Relaxed structures from a DFT study of the fcc Ir(111) / 15 atomic planes of N-terminated rock-salt TiN(111) / fcc Ir(111) junction

They can include metastable forms and reference structures, such as a clean host or a free molecule. Learned potentials proposed many of the starting structures, and made any amorphous part.

The stack (Ir155N104Ti91), relaxed in r2SCAN under constraints:
350
Lattice="10.8468 0 0 -5.4234 9.3936 0 0 0 52" pbc="T T F"
Ir 0 1.566 6.5
Ir 2.712 1.566 6.5
Ir 5.423 1.566 6.5
Ir 8.135 1.566 6.5
Ir -1.356 3.914 6.5
Ir 1.356 3.914 6.5
Ir 4.068 3.914 6.5
Ir 6.779 3.914 6.5
Ir -2.712 6.262 6.5
Ir 0 6.262 6.5
Ir 2.712 6.262 6.5
Ir 5.423 6.262 6.5
Ir -4.068 8.611 6.5
Ir -1.356 8.611 6.5
Ir 1.356 8.611 6.5
Ir 4.068 8.611 6.5
Ir 1.356 0.783 8.723
Ir 4.068 0.783 8.723
Ir 6.779 0.783 8.723
Ir 9.491 0.783 8.723
Ir 0 3.131 8.723
Ir 2.712 3.131 8.723
Ir 5.423 3.131 8.723
Ir 8.135 3.131 8.723
Ir -1.356 5.48 8.723
Ir 1.356 5.48 8.723
Ir 4.068 5.48 8.723
Ir 6.779 5.48 8.723
Ir -2.712 7.828 8.723
Ir 0 7.828 8.723
Ir 2.712 7.828 8.723
Ir 5.423 7.828 8.723
Ir -0.001 0 10.9
Ir 2.717 0.001 10.931
Ir 8.143 0 10.93
Ir 1.352 2.341 10.931
Ir 4.07 2.342 10.923
Ir 6.781 2.355 10.923
Ir 9.486 2.352 10.93
Ir -2.718 4.708 10.928
Ir -0.006 4.699 10.925
Ir 2.704 4.687 10.929
Ir 5.416 4.696 10.923
Ir -1.353 7.048 10.925
Ir 1.356 7.039 10.925
Ir 4.065 7.039 10.93
Ir 6.773 7.052 10.931
Ir 0.013 9.392 10.929
Ir -0.014 1.544 13.144
Ir 2.751 1.539 13.149
Ir 8.139 1.611 13.149
Ir 5.383 6.243 13.149
Ir -4.079 8.636 13.145
Ir 4.094 8.609 13.145
Ir 5.475 1.589 13.154
Ir -1.41 3.935 13.161
Ir 1.326 3.857 13.16
Ir 4.064 3.856 13.155
Ir 6.733 3.947 13.153
Ir 2.721 6.204 13.161
Ir -2.746 6.317 13.16
Ir 0 6.261 13.165
Ir -1.31 8.645 13.16
Ir 1.42 8.612 13.159
Ir -0.001 0.003 15.242
Ir 7.067 0.717 15.324
Ir 4.29 0.924 15.337
Ir 2.515 2.911 15.324
Ir -0.2 3.06 15.314
Ir 7.902 3.247 15.336
Ir 4.083 5.216 15.337
Ir 1.319 5.361 15.324
Ir -1.437 5.57 15.324
Ir 6.692 5.758 15.324
Ir 2.872 7.688 15.315
Ir 0.122 7.851 15.324
Ir -2.668 8.033 15.314
N 7.877 0.723 17.18
N 4.944 1.474 17.165
N 2.122 2.209 17.181
N -0.801 2.883 17.219
N 7.1 3.534 17.164
N 4.237 4.373 17.163
N 6.286 6.45 17.181
N 3.332 7.247 17.217
N -2.516 8.645 17.218
N -5.417 9.39 17.176
N 1.277 5.096 17.295
N -1.637 5.738 17.296
N 0.376 7.941 17.296
Ti 6.217 0.267 18.143
Ti 0.467 1.692 18.103
Ti 5.429 3.128 18.141
Ti 2.558 3.876 18.144
Ti 7.512 5.239 18.14
Ti -4.18 8.143 18.104
Ti 3.73 8.94 18.101
Ti 3.317 0.956 18.156
Ti 8.366 2.383 18.156
Ti -0.375 4.554 18.191
Ti 4.605 6.042 18.156
Ti 1.672 6.78 18.192
Ti -1.28 7.442 18.191
N 1.67 0.483 19.482
N 9.598 1.193 19.481
N 6.668 1.916 19.486
N 3.761 2.659 19.486
N 0.853 3.364 19.504
N -2.079 4.074 19.506
N 5.858 4.805 19.485
N 2.939 5.545 19.506
N 0.006 6.258 19.534
N -2.924 6.971 19.504
N 5.019 7.704 19.481
N 2.088 8.439 19.504
N -0.844 9.154 19.507
Ti 7.922 0.712 20.688
Ti 5.004 1.446 20.697
Ti 2.091 2.176 20.69
Ti -0.829 2.874 20.701
Ti 7.098 3.598 20.697
Ti 4.186 4.335 20.698
Ti 1.269 5.058 20.709
Ti -1.662 5.764 20.709
Ti 6.275 6.492 20.688
Ti 3.355 7.225 20.701
Ti 0.415 7.95 20.709
Ti -2.506 8.674 20.702
Ti -5.419 9.389 20.669
N 6.263 0.239 21.908
N 3.341 0.959 21.905
N 0.426 1.676 21.9
N 8.352 2.4 21.905
N 5.431 3.126 21.909
N 2.514 3.849 21.909
N -0.408 4.568 21.909
N 7.515 5.291 21.907
N 4.599 6.019 21.905
N 1.678 6.743 21.91
N -1.249 7.462 21.909
N -4.169 8.185 21.9
N 3.765 8.91 21.901
Ti 1.674 0.479 23.116
Ti 9.603 1.196 23.114
Ti 6.684 1.919 23.119
Ti 3.76 2.641 23.119
Ti 0.838 3.366 23.118
Ti -2.082 4.087 23.121
Ti 5.848 4.813 23.119
Ti 2.93 5.533 23.121
Ti 0.006 6.257 23.123
Ti -2.913 6.982 23.12
Ti 5.018 7.703 23.116
Ti 2.097 8.423 23.119
Ti -0.828 9.149 23.121
N 7.934 0.717 24.343
N 5.014 1.441 24.345
N 2.093 2.163 24.343
N -0.828 2.884 24.343
N 7.098 3.606 24.345
N 4.181 4.329 24.344
N 1.26 5.053 24.343
N -1.661 5.774 24.344
N 6.266 6.497 24.343
N 3.347 7.22 24.343
N 0.425 7.943 24.344
N -2.496 8.667 24.343
N -5.417 9.389 24.342
Ti 6.262 0.235 25.558
Ti 3.345 0.959 25.557
Ti 0.427 1.679 25.555
Ti 8.353 2.4 25.558
Ti 5.433 3.127 25.56
Ti 2.512 3.851 25.556
Ti -0.407 4.571 25.556
Ti 7.521 5.292 25.557
Ti 4.599 6.018 25.557
Ti 1.678 6.739 25.558
Ti -1.245 7.461 25.557
Ti -4.165 8.183 25.553
Ti 3.76 8.907 25.555
N 1.677 0.476 26.769
N 9.604 1.199 26.771
N 6.684 1.922 26.774
N 3.766 2.642 26.771
N 0.842 3.363 26.768
N -2.082 4.088 26.771
N 5.85 4.811 26.772
N 2.931 5.534 26.77
N 0.006 6.258 26.768
N -2.914 6.98 26.769
N 5.016 7.704 26.77
N 2.095 8.429 26.769
N -0.825 9.149 26.771
Ti 7.937 0.723 28
Ti 5.02 1.438 28.003
Ti 2.098 2.163 27.993
Ti -0.831 2.892 27.994
Ti 7.094 3.608 28.007
Ti 4.178 4.324 27.995
Ti 1.256 5.051 27.984
Ti -1.665 5.775 27.995
Ti 6.263 6.493 27.997
Ti 3.345 7.222 27.989
Ti 0.432 7.943 27.99
Ti -2.491 8.666 27.993
Ti -5.416 9.391 27.995
N 6.263 0.24 29.212
N 3.348 0.961 29.208
N 0.425 1.677 29.203
N 8.348 2.398 29.217
N 5.438 3.126 29.219
N 2.519 3.848 29.204
N -0.412 4.565 29.203
N 7.517 5.288 29.213
N 4.608 6.018 29.208
N 1.677 6.742 29.2
N -1.249 7.462 29.202
N -4.162 8.184 29.201
N 3.763 8.91 29.204
Ti 1.687 0.47 30.413
Ti 9.614 1.202 30.427
Ti 3.792 2.638 30.423
Ti 0.859 3.357 30.395
Ti -2.08 4.079 30.42
Ti 5.853 4.809 30.443
Ti 2.941 5.552 30.389
Ti 0 6.25 30.389
Ti -2.932 6.97 30.416
Ti 5.019 7.724 30.415
Ti 2.097 8.447 30.408
Ti -0.833 9.136 30.421
Ti 6.682 1.92 30.453
N 0.019 0.001 31.636
N 7.937 0.722 31.642
N 2.102 2.157 31.605
N -0.826 2.871 31.621
N 4.201 4.344 31.611
N 1.261 5.053 31.565
N -1.673 5.762 31.607
N 6.263 6.503 31.635
N 3.352 7.232 31.596
N 0.413 7.941 31.592
N -2.499 8.66 31.625
N 5.025 1.435 31.655
N 7.091 3.598 31.669
Ti 3.324 0.994 32.948
Ti 0.439 1.66 32.942
Ti 2.535 3.902 32.901
Ti -0.401 4.516 32.932
Ti 1.642 6.743 32.896
Ti -1.285 7.425 32.934
Ti -4.148 8.202 32.945
Ti 3.746 8.882 32.948
Ti 6.194 0.217 32.991
Ti 8.341 2.347 33.006
Ti 7.549 5.267 33.003
Ti 4.627 6.068 32.95
Ti 5.47 3.176 33.091
N 0.901 3.371 33.82
N 2.919 5.59 33.806
N 0.002 6.215 33.804
N 2.043 8.401 33.837
N 3.756 2.725 33.856
N -2.041 4.032 33.9
N -2.938 6.954 33.937
N 5.029 7.758 33.94
N -0.891 9.087 33.894
N 1.716 0.476 33.979
N 9.633 1.175 33.979
N 5.852 4.873 33.97
N 6.689 1.864 34.077
Ir 2.549 1.045 35.76
Ir -0.137 1.244 35.761
Ir 5.519 1.279 35.807
Ir 8.08 1.42 35.773
Ir 3.966 3.38 35.764
Ir 1.269 3.539 35.779
Ir -1.445 3.712 35.796
Ir 5.473 5.684 35.781
Ir 2.764 5.822 35.781
Ir 0.023 5.99 35.781
Ir -2.744 6.145 35.777
Ir 4.302 8.122 35.777
Ir 1.543 8.277 35.766
Ir -1.22 8.363 35.768
Ir 1.337 1.969 37.945
Ir 9.473 2.043 37.944
Ir 8.109 4.387 37.947
Ir -1.348 6.719 37.95
Ir 1.399 6.7 37.946
Ir 4.101 6.661 37.944
Ir 6.766 6.692 37.94
Ir -2.712 9.012 37.948
Ir 5.457 9.029 37.943
Ir 2.778 9.058 37.937
Ir 4.064 1.951 37.95
Ir 6.796 2.031 37.957
Ir 2.707 4.311 37.954
Ir 5.427 4.294 37.955
Ir -0.007 4.377 37.956
Ir 0.058 9.045 37.957
Ir 1.367 0.425 40.173
Ir 4.084 0.43 40.175
Ir 6.794 0.434 40.181
Ir 9.505 0.433 40.173
Ir 0.005 2.784 40.177
Ir 2.72 2.774 40.179
Ir 5.436 2.779 40.188
Ir 8.142 2.783 40.177
Ir -1.345 5.136 40.182
Ir 1.37 5.131 40.187
Ir 4.078 5.119 40.182
Ir 6.788 5.123 40.176
Ir -2.703 7.476 40.175
Ir 0.019 7.482 40.177
Ir 2.729 7.483 40.175
Ir 5.438 7.472 40.171
Ir 0.013 1.214 42.38
Ir 2.725 1.214 42.38
Ir 5.436 1.214 42.38
Ir 8.148 1.214 42.38
Ir -1.343 3.562 42.38
Ir 1.369 3.562 42.38
Ir 4.081 3.562 42.38
Ir 6.792 3.562 42.38
Ir -2.699 5.911 42.38
Ir 0.013 5.911 42.38
Ir 2.725 5.911 42.38
Ir 5.436 5.911 42.38
Ir -4.055 8.259 42.38
Ir -1.343 8.259 42.38
Ir 1.369 8.259 42.38
Ir 4.081 8.259 42.38
Ir 1.369 1.997 44.603
Ir 4.081 1.997 44.603
Ir 6.792 1.997 44.603
Ir 9.504 1.997 44.603
Ir 0.013 4.345 44.603
Ir 2.725 4.345 44.603
Ir 5.436 4.345 44.603
Ir 8.148 4.345 44.603
Ir -1.343 6.693 44.603
Ir 1.369 6.693 44.603
Ir 4.081 6.693 44.603
Ir 6.792 6.693 44.603
Ir -2.699 9.042 44.603
Ir 0.013 9.042 44.603
Ir 2.725 9.042 44.603
Ir 5.436 9.042 44.603

The stack (Ir154N104Ti91), relaxed in r2SCAN under constraints:
349
Lattice="10.8468 0 0 -5.4234 9.3936 0 0 0 52" pbc="T T F"
Ir 0 1.566 6.5
Ir 2.712 1.566 6.5
Ir 5.423 1.566 6.5
Ir 8.135 1.566 6.5
Ir -1.356 3.914 6.5
Ir 1.356 3.914 6.5
Ir 4.068 3.914 6.5
Ir 6.779 3.914 6.5
Ir -2.712 6.262 6.5
Ir 0 6.262 6.5
Ir 2.712 6.262 6.5
Ir 5.423 6.262 6.5
Ir -4.068 8.611 6.5
Ir -1.356 8.611 6.5
Ir 1.356 8.611 6.5
Ir 4.068 8.611 6.5
Ir 1.356 0.783 8.723
Ir 4.068 0.783 8.723
Ir 6.779 0.783 8.723
Ir 9.491 0.783 8.723
Ir 0 3.131 8.723
Ir 2.712 3.131 8.723
Ir 5.423 3.131 8.723
Ir 8.135 3.131 8.723
Ir -1.356 5.48 8.723
Ir 1.356 5.48 8.723
Ir 4.068 5.48 8.723
Ir 6.779 5.48 8.723
Ir -2.712 7.828 8.723
Ir 0 7.828 8.723
Ir 2.712 7.828 8.723
Ir 5.423 7.828 8.723
Ir 2.711 0.014 10.926
Ir 5.428 0.002 10.912
Ir -1.354 2.346 10.926
Ir 6.789 2.347 10.925
Ir 1.351 2.352 10.927
Ir 4.079 2.353 10.922
Ir -2.716 4.707 10.936
Ir -0.007 4.691 10.925
Ir 2.715 4.693 10.935
Ir 5.432 4.698 10.919
Ir 1.35 7.035 10.931
Ir 4.066 7.038 10.928
Ir -1.367 7.055 10.923
Ir 6.773 7.053 10.919
Ir 2.711 9.381 10.928
Ir 5.417 9.387 10.931
Ir 2.717 1.625 13.148
Ir -0.058 6.239 13.148
Ir 5.449 6.286 13.138
Ir -1.375 8.642 13.142
Ir 8.166 1.515 13.158
Ir -0.021 1.565 13.16
Ir 5.458 1.563 13.156
Ir -1.358 3.915 13.163
Ir 1.338 3.905 13.157
Ir 4.145 3.948 13.167
Ir 6.83 3.919 13.156
Ir 2.716 6.213 13.176
Ir -2.779 6.308 13.156
Ir -4.098 8.644 13.155
Ir 1.338 8.56 13.157
Ir 4.066 8.552 13.152
Ir 9.572 0.518 15.332
Ir 6.835 0.68 15.318
Ir 4.075 0.884 15.319
Ir 1.352 1.066 15.308
Ir 8.336 2.959 15.303
Ir 5.592 3.152 15.312
Ir 2.837 3.348 15.342
Ir 1.004 5.302 15.326
Ir -1.694 5.487 15.337
Ir 4.364 5.587 15.329
Ir 2.577 7.616 15.342
Ir -0.137 7.783 15.317
Ir -2.818 8.03 15.313
N -2.615 5.468 17.139
N 5.255 6.188 17.071
N 1.141 1.814 17.165
N 9.04 2.621 17.162
N 6.078 3.342 17.235
N 3.213 4.023 17.214
N 0.356 4.79 17.161
N 2.439 6.989 17.244
N -3.459 8.293 17.181
N 4.502 9.114 17.155
N 6.957 0.477 17.293
N 4.045 1.106 17.299
N -0.457 7.669 17.282
Ti -0.552 1.411 18.11
Ti 1.544 3.509 18.09
Ti -1.316 4.297 18.086
Ti 6.565 5.033 18.092
Ti -2.163 7.145 18.105
Ti 5.688 7.85 18.086
Ti 2.826 8.663 18.144
Ti 2.353 0.593 18.152
Ti 7.378 2.179 18.152
Ti 4.442 2.808 18.181
Ti 3.644 5.713 18.174
Ti 0.788 6.453 18.173
Ti -0.104 9.343 18.215
N 0.718 0.172 19.471
N 8.656 0.925 19.492
N 5.722 1.643 19.525
N 2.791 2.347 19.499
N -0.111 3.079 19.457
N 7.808 3.811 19.471
N 4.883 4.529 19.489
N 1.979 5.249 19.491
N -0.942 5.959 19.479
N 6.97 6.67 19.453
N 4.073 7.421 19.479
N 1.155 8.143 19.525
N -1.791 8.838 19.507
Ti 6.986 0.441 20.705
Ti 4.045 1.15 20.71
Ti 1.136 1.872 20.676
Ti 9.063 2.604 20.679
Ti 6.126 3.33 20.691
Ti 3.207 4.051 20.693
Ti 0.311 4.762 20.676
Ti -2.619 5.474 20.666
Ti 5.312 6.204 20.686
Ti 2.401 6.951 20.701
Ti -0.534 7.643 20.701
Ti -3.45 8.354 20.678
Ti 4.495 9.102 20.679
N 2.382 0.664 21.896
N -0.531 1.394 21.891
N 7.399 2.122 21.9
N 4.472 2.837 21.903
N 1.551 3.555 21.898
N -1.362 4.283 21.891
N 6.564 5.007 21.896
N 3.644 5.728 21.9
N 0.724 6.448 21.9
N -2.201 7.166 21.895
N 5.727 7.893 21.895
N 2.813 8.623 21.903
N -0.113 9.339 21.906
Ti 0.725 0.187 23.11
Ti 8.656 0.907 23.11
Ti 5.731 1.632 23.12
Ti 2.806 2.358 23.113
Ti -0.113 3.076 23.106
Ti 7.812 3.798 23.109
Ti 4.891 4.521 23.115
Ti 1.97 5.246 23.112
Ti -0.953 5.963 23.107
Ti 6.979 6.69 23.108
Ti 4.059 7.412 23.113
Ti 1.136 8.137 23.119
Ti -1.784 8.856 23.114
N 6.98 0.429 24.339
N 4.057 1.151 24.337
N 1.136 1.874 24.336
N 9.065 2.598 24.336
N 6.144 3.319 24.339
N 3.223 4.041 24.339
N 0.302 4.764 24.335
N -2.617 5.486 24.336
N 5.312 6.208 24.339
N 2.39 6.931 24.339
N -0.532 7.653 24.338
N -3.452 8.376 24.337
N 4.477 9.1 24.338
Ti 1.554 3.56 25.548
Ti 2.389 0.671 25.551
Ti -0.531 1.394 25.551
Ti 7.395 2.113 25.552
Ti 4.476 2.838 25.555
Ti -1.363 4.283 25.55
Ti 6.565 5.002 25.551
Ti 3.641 5.727 25.552
Ti 0.72 6.45 25.551
Ti -2.2 7.173 25.55
Ti 5.727 7.897 25.55
Ti 2.803 8.619 25.551
Ti -0.118 9.342 25.556
N 0.722 0.187 26.765
N 8.647 0.911 26.766
N 5.727 1.634 26.77
N 2.81 2.354 26.767
N -0.113 3.076 26.764
N 7.809 3.8 26.766
N 4.893 4.522 26.766
N 1.974 5.246 26.765
N -0.949 5.97 26.764
N 6.977 6.692 26.764
N 4.059 7.414 26.764
N 1.138 8.14 26.766
N -1.783 8.861 26.767
Ti 6.981 0.436 27.998
Ti 4.063 1.148 28.005
Ti 1.141 1.871 27.99
Ti 9.061 2.604 27.988
Ti 6.137 3.32 28.002
Ti 3.221 4.037 27.993
Ti 0.303 4.762 27.981
Ti -2.619 5.487 27.987
Ti 5.308 6.206 27.99
Ti 2.388 6.937 27.988
Ti -0.526 7.656 27.991
Ti -3.446 8.377 27.992
Ti 4.476 9.103 27.988
N 2.396 0.672 29.209
N -0.528 1.389 29.199
N 7.392 2.11 29.214
N 4.482 2.836 29.217
N 1.562 3.56 29.201
N -1.37 4.279 29.199
N 6.557 5 29.207
N 3.645 5.728 29.201
N 0.716 6.456 29.199
N -2.205 7.178 29.204
N 5.728 7.896 29.198
N 2.803 8.621 29.203
N -0.117 9.346 29.215
Ti 0.741 0.183 30.414
Ti 8.663 0.911 30.417
Ti 2.827 2.357 30.42
Ti -0.1 3.075 30.39
Ti 7.802 3.792 30.413
Ti 4.882 4.523 30.436
Ti 1.973 5.267 30.392
Ti -0.965 5.965 30.388
Ti 6.961 6.677 30.408
Ti 4.058 7.425 30.404
Ti 1.128 8.159 30.415
Ti -1.786 8.855 30.438
Ti 5.725 1.63 30.455
N 6.982 0.436 31.64
N 1.158 1.867 31.608
N 9.071 2.588 31.598
N 3.234 4.054 31.612
N 0.302 4.764 31.567
N -2.634 5.481 31.6
N 5.3 6.212 31.63
N 2.388 6.942 31.595
N -0.548 7.66 31.604
N -3.451 8.37 31.627
N 4.485 9.103 31.617
N 4.074 1.146 31.666
N 6.134 3.314 31.652
Ti -0.497 1.379 32.943
Ti 1.6 3.59 32.906
Ti -1.364 4.246 32.914
Ti 0.667 6.442 32.904
Ti -2.262 7.164 32.944
Ti 5.714 7.909 32.923
Ti 2.788 8.585 32.942
Ti 2.399 0.708 33.001
Ti 7.417 2.062 33.008
Ti 6.568 4.993 32.986
Ti 3.653 5.757 32.952
Ti 4.554 2.851 33.08
Ti -0.17 9.339 33.082
N -0.07 3.094 33.802
N 1.943 5.281 33.815
N -0.986 5.935 33.806
N 1.09 8.095 33.848
N 0.753 0.173 33.931
N 8.708 0.882 33.9
N 2.84 2.413 33.913
N 7.837 3.763 33.868
N 6.93 6.676 33.943
N 4.06 7.462 33.942
N 5.77 1.625 34.05
N 4.875 4.57 33.967
N -1.836 8.823 33.95
Ir 0.465 7.988 35.749
Ir 1.337 0.733 35.768
Ir 9.47 0.948 35.765
Ir 6.736 1.154 35.785
Ir 2.803 3.079 35.784
Ir 0.129 3.234 35.782
Ir 8.265 3.425 35.783
Ir 4.4 5.348 35.769
Ir 1.673 5.535 35.778
Ir -1.079 5.72 35.781
Ir 6.99 5.882 35.781
Ir 3.265 7.799 35.756
Ir -2.308 8.139 35.784
Ir 0.182 1.686 37.947
Ir 2.921 1.672 37.932
Ir 8.292 1.769 37.935
Ir 4.274 3.983 37.941
Ir -1.155 4.09 37.945
Ir 6.96 4.103 37.934
Ir -2.478 6.445 37.937
Ir 0.266 6.423 37.938
Ir 2.968 6.384 37.943
Ir 5.629 6.41 37.94
Ir -3.836 8.733 37.938
Ir -1.09 8.779 37.943
Ir 1.616 8.794 37.916
Ir 4.308 8.754 37.94
Ir 5.611 1.725 37.965
Ir 1.554 4.033 37.953
Ir 0.214 0.144 40.168
Ir 2.932 0.148 40.165
Ir 5.644 0.155 40.169
Ir 8.351 0.151 40.16
Ir -1.151 2.504 40.174
Ir 1.561 2.491 40.169
Ir 4.281 2.487 40.174
Ir 6.991 2.504 40.179
Ir 0.212 4.85 40.184
Ir 2.924 4.829 40.174
Ir 5.635 4.838 40.163
Ir -2.499 4.853 40.171
Ir -3.849 7.196 40.166
Ir -1.128 7.2 40.167
Ir 1.581 7.191 40.169
Ir 4.287 7.19 40.168
Ir 1.572 0.931 42.372
Ir 4.284 0.931 42.372
Ir 6.995 0.931 42.372
Ir 9.707 0.931 42.372
Ir 0.216 3.279 42.372
Ir 2.928 3.279 42.372
Ir 5.64 3.279 42.372
Ir 8.351 3.279 42.372
Ir -1.14 5.628 42.372
Ir 1.572 5.628 42.372
Ir 4.284 5.628 42.372
Ir 6.995 5.628 42.372
Ir -2.496 7.976 42.372
Ir 0.216 7.976 42.372
Ir 2.928 7.976 42.372
Ir 5.64 7.976 42.372
Ir 0.216 1.714 44.595
Ir 2.928 1.714 44.595
Ir 5.64 1.714 44.595
Ir 8.351 1.714 44.595
Ir -1.14 4.062 44.595
Ir 1.572 4.062 44.595
Ir 4.284 4.062 44.595
Ir 6.995 4.062 44.595
Ir -2.496 6.411 44.595
Ir 0.216 6.411 44.595
Ir 2.928 6.411 44.595
Ir 5.64 6.411 44.595
Ir -3.851 8.759 44.595
Ir -1.14 8.759 44.595
Ir 1.572 8.759 44.595
Ir 4.284 8.759 44.595
